Relaxed structures from a DFT study of the reaction Ge2H6(g) → GeH3* + GeH3* (dissociative adsorption; the two halves go to facing atoms of two dimer rows) at whichever two nearby dimer atoms give the lowest path (bare Si and bare Si) on clean Si(001)-2×1, strained by +1.5% in its plane

They can include metastable forms and reference structures, such as a clean host or a free molecule. Learned potentials proposed many of the starting structures, and made any amorphous part.

A slab (Ge2H38Si112), relaxed in r2SCAN+rVV10 with the first 64 atoms held:
152
Lattice="15.6054 0 0 0 15.6054 0 0 0 25" pbc="T T F"
H 1.951 0.807 6
H 5.852 0.807 6
H 9.753 0.807 6
H 13.655 0.807 6
H 1.951 3.094 6
H 5.852 3.094 6
H 9.753 3.094 6
H 13.655 3.094 6
H 1.951 4.708 6
H 5.852 4.708 6
H 9.753 4.708 6
H 13.655 4.708 6
H 1.951 6.996 6
H 5.852 6.996 6
H 9.753 6.996 6
H 13.655 6.996 6
H 1.951 8.61 6
H 5.852 8.61 6
H 9.753 8.61 6
H 13.655 8.61 6
H 1.951 10.897 6
H 5.852 10.897 6
H 9.753 10.897 6
H 13.655 10.897 6
H 1.951 12.511 6
H 5.852 12.511 6
H 9.753 12.511 6
H 13.655 12.511 6
H 1.951 14.798 6
H 5.852 14.798 6
H 9.753 14.798 6
H 13.655 14.798 6
Si 1.951 1.951 6.955
Si 5.852 1.951 6.955
Si 9.753 1.951 6.955
Si 13.655 1.951 6.955
Si 1.951 5.852 6.955
Si 5.852 5.852 6.955
Si 9.753 5.852 6.955
Si 13.655 5.852 6.955
Si 1.951 9.753 6.955
Si 5.852 9.753 6.955
Si 9.753 9.753 6.955
Si 13.655 9.753 6.955
Si 1.951 13.655 6.955
Si 5.852 13.655 6.955
Si 9.753 13.655 6.955
Si 13.655 13.655 6.955
Si 0 1.951 8.3
Si 3.901 1.951 8.3
Si 7.803 1.951 8.3
Si 11.704 1.951 8.3
Si 0 5.852 8.3
Si 3.901 5.852 8.3
Si 7.803 5.852 8.3
Si 11.704 5.852 8.3
Si 0 9.753 8.3
Si 3.901 9.753 8.3
Si 7.803 9.753 8.3
Si 11.704 9.753 8.3
Si 0 13.655 8.3
Si 3.901 13.655 8.3
Si 7.803 13.655 8.3
Si 11.704 13.655 8.3
Si 11.758 0 9.646
Si 15.579 -0.001 9.644
Si 3.917 3.901 9.642
Si 7.762 3.902 9.643
Si 11.733 3.901 9.642
Si 15.543 3.902 9.636
Si 3.954 7.804 9.637
Si 7.785 7.806 9.64
Si 11.761 7.803 9.646
Si 15.585 7.802 9.648
Si 3.918 11.704 9.645
Si 7.74 11.704 9.638
Si 11.719 11.704 9.647
Si 15.547 11.705 9.639
Si 3.954 15.604 9.635
Si 7.785 15.601 9.639
Si 1.917 3.903 10.877
Si 9.747 3.902 10.894
Si 1.978 7.798 10.885
Si 9.774 7.818 10.888
Si 1.921 11.704 10.884
Si 9.718 11.705 10.882
Si 1.973 15.603 10.877
Si 9.772 15.594 10.891
Si 13.676 0.006 11.099
Si 5.838 3.902 11.071
Si 13.637 3.901 11.093
Si 5.873 7.814 11.075
Si 13.678 7.797 11.099
Si 5.827 11.704 11.09
Si 13.633 11.705 11.087
Si 5.874 15.592 11.071
Si 1.939 1.946 12.173
Si 9.805 1.944 12.193
Si 1.953 5.85 12.191
Si 9.811 5.862 12.188
Si 1.956 9.753 12.189
Si 9.752 9.765 12.196
Si 9.751 13.645 12.197
Si 1.957 13.656 12.189
Si 5.829 1.944 12.448
Si 13.656 1.955 12.5
Si 13.66 5.846 12.5
Si 5.828 5.858 12.455
Si 5.855 9.753 12.489
Si 13.665 9.758 12.485
Si 5.855 13.655 12.489
Si 13.664 13.652 12.486
Si 3.764 1.851 13.665
Si 7.893 1.929 13.668
Si 11.586 1.936 13.734
Si 0.123 2.074 13.722
Si 0.126 5.725 13.726
Si 3.774 5.941 13.701
Si 7.9 5.877 13.656
Si 11.59 5.869 13.731
Si 3.791 9.649 13.716
Si 11.598 9.668 13.711
Si 0.127 9.849 13.718
Si 7.917 9.879 13.73
Si 7.917 13.529 13.729
Si 0.128 13.56 13.717
Si 11.597 13.742 13.713
Si 3.791 13.766 13.718
Si 1.003 0.021 14.428
Si 8.929 3.904 14.38
Si 1 7.782 14.43
Si 8.871 7.864 14.415
Si 2.919 11.707 14.44
Si 10.7 11.705 14.44
Si 8.868 15.545 14.418
Si 2.975 3.891 14.578
Si 11.12 3.903 14.999
Si 3.238 0.025 15.115
Si 11.071 0.016 15.075
Si 3.231 7.792 15.116
Si 11.076 7.788 15.07
Si 0.696 11.705 15.118
Si 0.658 3.898 15.2
Si 8.47 11.704 15.164
H 3.843 3.618 16.07
H 7.207 4.367 16.59
H 6.746 2.09 17.493
Ge 4.165 4.049 17.584
Ge 6.521 3.578 17.703
H 3.767 5.514 17.657
H 3.241 3.157 18.396
H 7.055 4.02 19.056

A slab (Ge2H38Si112), relaxed in r2SCAN+rVV10 with the first 64 atoms held:
152
Lattice="15.6054 0 0 0 15.6054 0 0 0 25" pbc="T T F"
H 1.951 0.807 6
H 5.852 0.807 6
H 9.753 0.807 6
H 13.655 0.807 6
H 1.951 3.094 6
H 5.852 3.094 6
H 9.753 3.094 6
H 13.655 3.094 6
H 1.951 4.708 6
H 5.852 4.708 6
H 9.753 4.708 6
H 13.655 4.708 6
H 1.951 6.996 6
H 5.852 6.996 6
H 9.753 6.996 6
H 13.655 6.996 6
H 1.951 8.61 6
H 5.852 8.61 6
H 9.753 8.61 6
H 13.655 8.61 6
H 1.951 10.897 6
H 5.852 10.897 6
H 9.753 10.897 6
H 13.655 10.897 6
H 1.951 12.511 6
H 5.852 12.511 6
H 9.753 12.511 6
H 13.655 12.511 6
H 1.951 14.798 6
H 5.852 14.798 6
H 9.753 14.798 6
H 13.655 14.798 6
Si 1.951 1.951 6.955
Si 5.852 1.951 6.955
Si 9.753 1.951 6.955
Si 13.655 1.951 6.955
Si 1.951 5.852 6.955
Si 5.852 5.852 6.955
Si 9.753 5.852 6.955
Si 13.655 5.852 6.955
Si 1.951 9.753 6.955
Si 5.852 9.753 6.955
Si 9.753 9.753 6.955
Si 13.655 9.753 6.955
Si 1.951 13.655 6.955
Si 5.852 13.655 6.955
Si 9.753 13.655 6.955
Si 13.655 13.655 6.955
Si 0 1.951 8.3
Si 3.901 1.951 8.3
Si 7.803 1.951 8.3
Si 11.704 1.951 8.3
Si 0 5.852 8.3
Si 3.901 5.852 8.3
Si 7.803 5.852 8.3
Si 11.704 5.852 8.3
Si 0 9.753 8.3
Si 3.901 9.753 8.3
Si 7.803 9.753 8.3
Si 11.704 9.753 8.3
Si 0 13.655 8.3
Si 3.901 13.655 8.3
Si 7.803 13.655 8.3
Si 11.704 13.655 8.3
Si 11.758 0 9.645
Si 15.581 -0.001 9.644
Si 3.917 3.901 9.643
Si 7.762 3.902 9.644
Si 11.734 3.902 9.64
Si 15.545 3.902 9.636
Si 3.954 7.804 9.638
Si 7.784 7.806 9.641
Si 11.759 7.803 9.645
Si 15.585 7.802 9.647
Si 3.918 11.704 9.647
Si 7.74 11.704 9.64
Si 11.718 11.704 9.646
Si 15.547 11.705 9.637
Si 3.954 15.604 9.636
Si 7.784 15.601 9.64
Si 1.973 -0.001 10.878
Si 1.917 3.902 10.879
Si 9.748 3.902 10.891
Si 1.977 7.797 10.886
Si 9.773 7.816 10.889
Si 1.92 11.703 10.883
Si 9.717 11.705 10.884
Si 9.773 15.593 10.889
Si 13.676 0.006 11.095
Si 5.838 3.902 11.074
Si 13.639 3.901 11.089
Si 5.872 7.813 11.078
Si 13.678 7.796 11.095
Si 5.828 11.704 11.093
Si 13.633 11.705 11.083
Si 5.873 15.593 11.075
Si 1.941 1.947 12.177
Si 9.809 1.944 12.187
Si 1.951 5.85 12.193
Si 9.81 5.86 12.189
Si 1.951 9.752 12.19
Si 9.754 9.763 12.197
Si 9.752 13.647 12.199
Si 1.953 13.655 12.189
Si 5.83 1.944 12.453
Si 13.656 1.956 12.495
Si 13.659 5.846 12.495
Si 5.828 5.858 12.461
Si 5.854 9.753 12.494
Si 13.666 9.757 12.479
Si 5.853 13.655 12.494
Si 13.664 13.653 12.481
Si 3.764 1.854 13.675
Si 7.902 1.929 13.662
Si 11.589 1.939 13.728
Si 0.119 2.073 13.72
Si 0.12 5.727 13.724
Si 3.772 5.94 13.706
Si 7.903 5.876 13.665
Si 11.592 5.865 13.728
Si 3.785 9.649 13.718
Si 11.604 9.67 13.706
Si 0.12 9.848 13.717
Si 7.92 9.876 13.733
Si 7.917 13.534 13.734
Si 0.122 13.561 13.716
Si 11.602 13.743 13.71
Si 3.785 13.764 13.719
Si 0.997 0.02 14.429
Si 8.934 3.903 14.387
Si 0.993 7.782 14.43
Si 8.883 7.864 14.419
Si 2.907 11.707 14.441
Si 10.711 11.706 14.441
Si 8.878 15.547 14.419
Si 2.965 3.892 14.583
Si 11.129 3.902 15.002
Si 3.231 0.021 15.115
Si 11.084 0.019 15.071
Si 3.223 7.794 15.116
Si 11.091 7.788 15.066
Si 0.682 11.705 15.119
Si 0.645 3.898 15.198
Si 8.482 11.704 15.154
H 3.758 3.61 16.122
H 7.408 4.06 16.651
H 6.49 1.767 16.994
Ge 6.538 3.182 17.55
H 4.176 5.595 17.535
Ge 4.305 4.08 17.554
H 3.315 3.439 18.515
H 7.085 3.189 18.969

A slab (Ge2H38Si112), relaxed in r2SCAN+rVV10 with the first 64 atoms held:
152
Lattice="15.6054 0 0 0 15.6054 0 0 0 25" pbc="T T F"
H 1.951 0.807 6
H 5.852 0.807 6
H 9.753 0.807 6
H 13.655 0.807 6
H 1.951 3.094 6
H 5.852 3.094 6
H 9.753 3.094 6
H 13.655 3.094 6
H 1.951 4.708 6
H 5.852 4.708 6
H 9.753 4.708 6
H 13.655 4.708 6
H 1.951 6.996 6
H 5.852 6.996 6
H 9.753 6.996 6
H 13.655 6.996 6
H 1.951 8.61 6
H 5.852 8.61 6
H 9.753 8.61 6
H 13.655 8.61 6
H 1.951 10.897 6
H 5.852 10.897 6
H 9.753 10.897 6
H 13.655 10.897 6
H 1.951 12.511 6
H 5.852 12.511 6
H 9.753 12.511 6
H 13.655 12.511 6
H 1.951 14.798 6
H 5.852 14.798 6
H 9.753 14.798 6
H 13.655 14.798 6
Si 1.951 1.951 6.955
Si 5.852 1.951 6.955
Si 9.753 1.951 6.955
Si 13.655 1.951 6.955
Si 1.951 5.852 6.955
Si 5.852 5.852 6.955
Si 9.753 5.852 6.955
Si 13.655 5.852 6.955
Si 1.951 9.753 6.955
Si 5.852 9.753 6.955
Si 9.753 9.753 6.955
Si 13.655 9.753 6.955
Si 1.951 13.655 6.955
Si 5.852 13.655 6.955
Si 9.753 13.655 6.955
Si 13.655 13.655 6.955
Si 0 1.951 8.3
Si 3.901 1.951 8.3
Si 7.803 1.951 8.3
Si 11.704 1.951 8.3
Si 0 5.852 8.3
Si 3.901 5.852 8.3
Si 7.803 5.852 8.3
Si 11.704 5.852 8.3
Si 0 9.753 8.3
Si 3.901 9.753 8.3
Si 7.803 9.753 8.3
Si 11.704 9.753 8.3
Si 0 13.655 8.3
Si 3.901 13.655 8.3
Si 7.803 13.655 8.3
Si 11.704 13.655 8.3
Si 3.962 0 9.64
Si 7.786 0 9.645
Si 11.769 0 9.639
Si 15.59 0 9.643
Si 3.914 3.901 9.644
Si 7.737 3.901 9.639
Si 11.72 3.902 9.646
Si 15.545 3.902 9.642
Si 3.965 7.802 9.637
Si 7.785 7.804 9.642
Si 11.768 7.803 9.637
Si 15.592 7.803 9.644
Si 3.918 11.706 9.643
Si 7.739 11.704 9.64
Si 11.721 11.703 9.646
Si 15.546 11.703 9.642
Si 1.981 0.001 10.883
Si 9.788 0.001 10.879
Si 1.919 3.906 10.887
Si 9.717 3.902 10.879
Si 1.987 7.802 10.878
Si 9.786 7.805 10.872
Si 1.923 11.703 10.883
Si 9.72 11.703 10.881
Si 5.878 -0.001 11.09
Si 13.683 0 11.089
Si 5.822 3.902 11.088
Si 13.629 3.902 11.091
Si 5.878 7.803 11.087
Si 13.681 7.802 11.085
Si 5.824 11.703 11.089
Si 13.63 11.702 11.091
Si 1.948 1.951 12.19
Si 9.753 1.951 12.189
Si 1.951 5.855 12.189
Si 9.747 5.857 12.179
Si 1.958 9.753 12.181
Si 9.753 9.75 12.188
Si 1.949 13.655 12.189
Si 9.753 13.655 12.187
Si 5.848 1.95 12.486
Si 13.657 1.951 12.487
Si 5.838 5.853 12.484
Si 13.657 5.855 12.486
Si 13.662 9.748 12.487
Si 5.84 9.753 12.485
Si 5.848 13.653 12.488
Si 13.657 13.654 12.488
Si 11.59 1.848 13.715
Si 3.782 1.854 13.714
Si 7.916 2.049 13.714
Si 0.116 2.054 13.719
Si 7.908 5.75 13.705
Si 0.13 5.773 13.697
Si 3.779 5.977 13.725
Si 11.581 5.956 13.7
Si 3.779 9.63 13.724
Si 11.591 9.649 13.713
Si 0.142 9.832 13.685
Si 7.911 9.855 13.709
Si 0.116 13.547 13.719
Si 7.918 13.551 13.713
Si 3.78 13.749 13.715
Si 11.589 13.758 13.714
Si 8.8 -0.001 14.442
Si 2.912 3.919 14.426
Si 10.707 3.902 14.434
Si 8.78 7.801 14.437
Si 2.905 11.685 14.43
Si 10.706 11.703 14.435
Si 0.994 15.603 14.444
Si 0.938 7.804 14.614
Si 3.221 0 15.117
Si 11.03 0 15.129
Si 0.686 3.919 15.102
Si 8.479 3.904 15.117
Si 11.013 7.798 15.12
Si 0.676 11.68 15.104
Si 8.479 11.701 15.125
Si 3.276 7.803 15.211
H 13.815 8.993 16.143
H 13.26 5.206 16.185
H 0.343 7.732 16.258
Ge 14.572 8.046 17.061
Ge 13.574 5.899 17.502
H 14.568 5.086 18.315
H 12.3 6.15 18.296
H 15.121 8.787 18.275

A slab (Ge2H38Si112), relaxed in r2SCAN+rVV10 with the first 64 atoms held:
152
Lattice="15.6054 0 0 0 15.6054 0 0 0 25" pbc="T T F"
H 1.951 0.807 6
H 5.852 0.807 6
H 9.753 0.807 6
H 13.655 0.807 6
H 1.951 3.094 6
H 5.852 3.094 6
H 9.753 3.094 6
H 13.655 3.094 6
H 1.951 4.708 6
H 5.852 4.708 6
H 9.753 4.708 6
H 13.655 4.708 6
H 1.951 6.996 6
H 5.852 6.996 6
H 9.753 6.996 6
H 13.655 6.996 6
H 1.951 8.61 6
H 5.852 8.61 6
H 9.753 8.61 6
H 13.655 8.61 6
H 1.951 10.897 6
H 5.852 10.897 6
H 9.753 10.897 6
H 13.655 10.897 6
H 1.951 12.511 6
H 5.852 12.511 6
H 9.753 12.511 6
H 13.655 12.511 6
H 1.951 14.798 6
H 5.852 14.798 6
H 9.753 14.798 6
H 13.655 14.798 6
Si 1.951 1.951 6.955
Si 5.852 1.951 6.955
Si 9.753 1.951 6.955
Si 13.655 1.951 6.955
Si 1.951 5.852 6.955
Si 5.852 5.852 6.955
Si 9.753 5.852 6.955
Si 13.655 5.852 6.955
Si 1.951 9.753 6.955
Si 5.852 9.753 6.955
Si 9.753 9.753 6.955
Si 13.655 9.753 6.955
Si 1.951 13.655 6.955
Si 5.852 13.655 6.955
Si 9.753 13.655 6.955
Si 13.655 13.655 6.955
Si 0 1.951 8.3
Si 3.901 1.951 8.3
Si 7.803 1.951 8.3
Si 11.704 1.951 8.3
Si 0 5.852 8.3
Si 3.901 5.852 8.3
Si 7.803 5.852 8.3
Si 11.704 5.852 8.3
Si 0 9.753 8.3
Si 3.901 9.753 8.3
Si 7.803 9.753 8.3
Si 11.704 9.753 8.3
Si 0 13.655 8.3
Si 3.901 13.655 8.3
Si 7.803 13.655 8.3
Si 11.704 13.655 8.3
Si 11.748 0.003 9.638
Si 15.579 0.004 9.644
Si 3.924 3.898 9.643
Si 7.774 3.901 9.643
Si 11.74 3.902 9.647
Si 15.558 3.902 9.643
Si 3.928 7.808 9.645
Si 7.762 7.808 9.634
Si 11.746 7.8 9.637
Si 15.565 7.8 9.637
Si 3.942 11.705 9.64
Si 7.758 11.704 9.642
Si 11.729 11.704 9.648
Si 15.576 11.702 9.645
Si 3.946 15.601 9.64
Si 7.775 15.601 9.645
Si 1.965 0.001 10.889
Si 1.934 3.899 10.892
Si 9.756 3.909 10.902
Si 1.938 7.805 10.891
Si 9.752 7.808 10.864
Si 1.963 11.7 10.891
Si 9.735 11.701 10.895
Si 9.767 15.599 10.886
Si 13.664 0.015 11.082
Si 5.848 3.895 11.067
Si 13.651 3.906 11.099
Si 5.848 7.822 11.077
Si 13.657 7.788 11.083
Si 5.849 11.708 11.09
Si 13.653 11.701 11.078
Si 5.861 15.586 11.087
Si 1.949 1.948 12.207
Si 9.806 1.945 12.192
Si 1.899 5.853 12.189
Si 9.781 5.872 12.18
Si 9.729 9.745 12.174
Si 1.954 9.752 12.209
Si 2.003 13.653 12.185
Si 9.753 13.653 12.206
Si 5.863 5.855 12.437
Si 5.835 1.943 12.458
Si 13.64 1.953 12.5
Si 13.667 5.854 12.507
Si 13.667 9.746 12.463
Si 5.867 9.761 12.494
Si 5.837 13.647 12.511
Si 13.634 13.66 12.456
Si 3.795 1.838 13.724
Si 7.903 1.93 13.674
Si 11.576 1.935 13.742
Si 0.101 2.059 13.726
Si 11.579 5.829 13.698
Si 0.133 5.854 13.739
Si 3.807 5.856 13.664
Si 7.918 5.916 13.668
Si 0.105 9.644 13.727
Si 11.593 9.702 13.659
Si 7.947 9.803 13.705
Si 3.804 9.866 13.728
Si 7.911 13.536 13.734
Si 0.097 13.66 13.662
Si 3.765 13.652 13.741
Si 11.594 13.759 13.725
Si 1.066 0.045 14.424
Si 2.845 3.863 14.42
Si 8.887 3.919 14.41
Si 2.845 7.85 14.425
Si 1.059 11.666 14.422
Si 10.685 11.718 14.432
Si 8.879 15.546 14.434
Si 8.548 7.839 14.894
Si 10.958 7.786 14.898
Si 11.088 3.902 15.003
Si 11.086 0.024 15.1
Si 0.639 3.935 15.075
Si 0.636 7.77 15.084
Si 3.264 11.736 15.085
Si 8.469 11.673 15.098
Si 3.274 15.57 15.081
H 6.097 7.825 16.964
H 13.364 7.799 17.033
Ge 7.619 7.736 17.077
Ge 11.841 7.893 17.1
H 7.978 6.407 17.738
H 11.455 9.224 17.741
H 11.305 6.754 17.961
H 8.114 8.88 17.954

A slab (Ge2H38Si112), relaxed in r2SCAN+rVV10 with the first 64 atoms held:
152
Lattice="15.6054 0 0 0 15.6054 0 0 0 25" pbc="T T F"
H 1.951 0.807 6
H 5.852 0.807 6
H 9.753 0.807 6
H 13.655 0.807 6
H 1.951 3.094 6
H 5.852 3.094 6
H 9.753 3.094 6
H 13.655 3.094 6
H 1.951 4.708 6
H 5.852 4.708 6
H 9.753 4.708 6
H 13.655 4.708 6
H 1.951 6.996 6
H 5.852 6.996 6
H 9.753 6.996 6
H 13.655 6.996 6
H 1.951 8.61 6
H 5.852 8.61 6
H 9.753 8.61 6
H 13.655 8.61 6
H 1.951 10.897 6
H 5.852 10.897 6
H 9.753 10.897 6
H 13.655 10.897 6
H 1.951 12.511 6
H 5.852 12.511 6
H 9.753 12.511 6
H 13.655 12.511 6
H 1.951 14.798 6
H 5.852 14.798 6
H 9.753 14.798 6
H 13.655 14.798 6
Si 1.951 1.951 6.955
Si 5.852 1.951 6.955
Si 9.753 1.951 6.955
Si 13.655 1.951 6.955
Si 1.951 5.852 6.955
Si 5.852 5.852 6.955
Si 9.753 5.852 6.955
Si 13.655 5.852 6.955
Si 1.951 9.753 6.955
Si 5.852 9.753 6.955
Si 9.753 9.753 6.955
Si 13.655 9.753 6.955
Si 1.951 13.655 6.955
Si 5.852 13.655 6.955
Si 9.753 13.655 6.955
Si 13.655 13.655 6.955
Si 0 1.951 8.3
Si 3.901 1.951 8.3
Si 7.803 1.951 8.3
Si 11.704 1.951 8.3
Si 0 5.852 8.3
Si 3.901 5.852 8.3
Si 7.803 5.852 8.3
Si 11.704 5.852 8.3
Si 0 9.753 8.3
Si 3.901 9.753 8.3
Si 7.803 9.753 8.3
Si 11.704 9.753 8.3
Si 0 13.655 8.3
Si 3.901 13.655 8.3
Si 7.803 13.655 8.3
Si 11.704 13.655 8.3
Si 3.964 0 9.638
Si 7.788 0 9.644
Si 11.768 0 9.639
Si 15.59 0 9.646
Si 3.919 3.901 9.646
Si 7.745 3.902 9.645
Si 11.718 3.9 9.645
Si 15.545 3.9 9.637
Si 3.963 7.803 9.638
Si 7.777 7.803 9.638
Si 11.762 7.803 9.636
Si 15.592 7.803 9.644
Si 3.919 11.704 9.645
Si 7.745 11.703 9.645
Si 11.718 11.706 9.645
Si 15.545 11.706 9.637
Si 1.985 0 10.88
Si 9.788 0 10.879
Si 1.918 3.901 10.88
Si 9.726 3.903 10.894
Si 1.985 7.803 10.881
Si 9.776 7.803 10.866
Si 1.918 11.704 10.88
Si 9.726 11.703 10.893
Si 5.878 0 11.088
Si 13.681 0 11.093
Si 5.826 3.904 11.094
Si 13.63 3.894 11.082
Si 5.873 7.803 11.089
Si 13.679 7.803 11.081
Si 5.826 11.701 11.094
Si 13.63 11.712 11.082
Si 9.755 1.945 12.195
Si 1.949 1.951 12.188
Si 1.95 5.851 12.189
Si 9.722 5.862 12.176
Si 9.722 9.745 12.174
Si 1.95 9.754 12.189
Si 1.949 13.654 12.187
Si 9.755 13.661 12.194
Si 5.847 1.949 12.487
Si 13.652 1.95 12.493
Si 13.666 5.847 12.471
Si 5.856 5.855 12.493
Si 5.856 9.75 12.492
Si 13.666 9.759 12.47
Si 5.847 13.657 12.487
Si 13.652 13.655 12.494
Si 3.78 1.847 13.718
Si 11.585 1.836 13.729
Si 7.914 2.043 13.716
Si 0.117 2.056 13.718
Si 0.117 5.743 13.716
Si 7.934 5.813 13.704
Si 11.583 5.894 13.664
Si 3.784 5.958 13.716
Si 3.785 9.648 13.717
Si 11.583 9.712 13.662
Si 7.935 9.793 13.703
Si 0.118 9.861 13.716
Si 0.118 13.549 13.716
Si 7.914 13.56 13.716
Si 3.779 13.76 13.717
Si 11.584 13.769 13.729
Si 0.998 0 14.441
Si 2.9 3.904 14.442
Si 10.67 3.875 14.432
Si 0.991 7.802 14.44
Si 2.901 11.702 14.441
Si 10.668 11.73 14.432
Si 8.804 -0.001 14.451
Si 8.491 7.804 14.881
Si 10.901 7.803 14.898
Si 3.225 0.001 15.139
Si 0.671 3.9 15.141
Si 8.455 3.922 15.078
Si 3.217 7.803 15.134
Si 0.672 11.705 15.14
Si 8.453 11.683 15.08
Si 11.032 0 15.155
H 13.416 7.752 16.89
Ge 7.67 7.821 17.111
Ge 11.897 7.814 17.053
H 6.149 7.962 17.077
H 8.03 6.521 17.825
H 11.537 9.091 17.805
H 11.443 6.605 17.866
H 8.259 8.993 17.89

A slab (Ge2H38Si112), relaxed in r2SCAN+rVV10 with the first 64 atoms held:
152
Lattice="15.6054 0 0 0 15.6054 0 0 0 27.5" pbc="T T F"
H 1.951 0.807 6
H 5.852 0.807 6
H 9.753 0.807 6
H 13.655 0.807 6
H 1.951 3.094 6
H 5.852 3.094 6
H 9.753 3.094 6
H 13.655 3.094 6
H 1.951 4.708 6
H 5.852 4.708 6
H 9.753 4.708 6
H 13.655 4.708 6
H 1.951 6.996 6
H 5.852 6.996 6
H 9.753 6.996 6
H 13.655 6.996 6
H 1.951 8.61 6
H 5.852 8.61 6
H 9.753 8.61 6
H 13.655 8.61 6
H 1.951 10.897 6
H 5.852 10.897 6
H 9.753 10.897 6
H 13.655 10.897 6
H 1.951 12.511 6
H 5.852 12.511 6
H 9.753 12.511 6
H 13.655 12.511 6
H 1.951 14.798 6
H 5.852 14.798 6
H 9.753 14.798 6
H 13.655 14.798 6
Si 1.951 1.951 6.955
Si 5.852 1.951 6.955
Si 9.753 1.951 6.955
Si 13.655 1.951 6.955
Si 1.951 5.852 6.955
Si 5.852 5.852 6.955
Si 9.753 5.852 6.955
Si 13.655 5.852 6.955
Si 1.951 9.753 6.955
Si 5.852 9.753 6.955
Si 9.753 9.753 6.955
Si 13.655 9.753 6.955
Si 1.951 13.655 6.955
Si 5.852 13.655 6.955
Si 9.753 13.655 6.955
Si 13.655 13.655 6.955
Si 0 1.951 8.3
Si 3.901 1.951 8.3
Si 7.803 1.951 8.3
Si 11.704 1.951 8.3
Si 0 5.852 8.3
Si 3.901 5.852 8.3
Si 7.803 5.852 8.3
Si 11.704 5.852 8.3
Si 0 9.753 8.3
Si 3.901 9.753 8.3
Si 7.803 9.753 8.3
Si 11.704 9.753 8.3
Si 0 13.655 8.3
Si 3.901 13.655 8.3
Si 7.803 13.655 8.3
Si 11.704 13.655 8.3
Si 3.963 0 9.637
Si 7.786 0 9.645
Si 11.765 0 9.637
Si 15.59 0 9.644
Si 3.92 3.901 9.646
Si 7.749 3.901 9.642
Si 11.722 3.898 9.642
Si 15.561 3.901 9.645
Si 3.952 7.803 9.64
Si 7.779 7.803 9.64
Si 11.756 7.804 9.636
Si 15.583 7.802 9.638
Si 3.919 11.705 9.646
Si 7.748 11.704 9.642
Si 11.716 11.705 9.646
Si 15.554 11.706 9.641
Si 1.985 0.001 10.878
Si 1.933 3.904 10.905
Si 9.731 3.899 10.89
Si 1.968 7.803 10.882
Si 9.774 7.804 10.877
Si 1.926 11.709 10.896
Si 9.724 11.697 10.899
Si 9.786 15.603 10.879
Si 5.876 0 11.089
Si 13.679 -0.001 11.086
Si 5.83 3.897 11.085
Si 13.635 3.888 11.075
Si 5.868 7.804 11.084
Si 13.671 7.803 11.076
Si 5.831 11.709 11.084
Si 13.631 11.716 11.075
Si 1.957 1.943 12.195
Si 9.753 1.944 12.192
Si 1.938 5.866 12.202
Si 9.726 5.857 12.178
Si 1.922 9.749 12.183
Si 9.712 9.739 12.199
Si 1.954 13.665 12.195
Si 9.75 13.658 12.193
Si 5.846 1.948 12.488
Si 13.651 1.945 12.486
Si 5.869 5.847 12.474
Si 13.666 5.841 12.454
Si 5.868 9.76 12.475
Si 13.664 9.764 12.454
Si 5.845 13.658 12.489
Si 13.649 13.659 12.487
Si 3.784 1.831 13.729
Si 11.586 1.837 13.722
Si 0.114 2.032 13.709
Si 7.912 2.043 13.715
Si 0.108 5.774 13.694
Si 7.935 5.8 13.695
Si 3.802 5.893 13.694
Si 11.603 5.88 13.665
Si 3.785 9.725 13.661
Si 11.603 9.727 13.67
Si 0.107 9.832 13.693
Si 7.919 9.796 13.729
Si 0.111 13.569 13.712
Si 7.911 13.56 13.718
Si 3.782 13.777 13.729
Si 11.583 13.768 13.722
Si 2.881 3.87 14.432
Si 10.67 3.872 14.431
Si 2.873 11.74 14.425
Si 10.668 11.733 14.436
Si 1.011 15.602 14.445
Si 8.796 -0.001 14.453
Si 0.711 7.802 14.697
Si 10.878 7.803 14.81
Si 3.085 7.819 14.892
Si 8.482 7.788 14.879
Si 11.027 0 15.138
Si 0.661 3.903 15.074
Si 8.452 3.918 15.08
Si 0.655 11.7 15.083
Si 8.451 11.69 15.092
Si 3.237 0.001 15.166
Ge 7.893 7.548 17.174
Ge 3.684 8.058 17.183
H 6.614 6.723 17.296
H 4.953 8.897 17.307
H 3.895 6.712 17.867
H 9.011 6.798 17.893
H 2.549 8.801 17.881
H 7.685 8.896 17.855
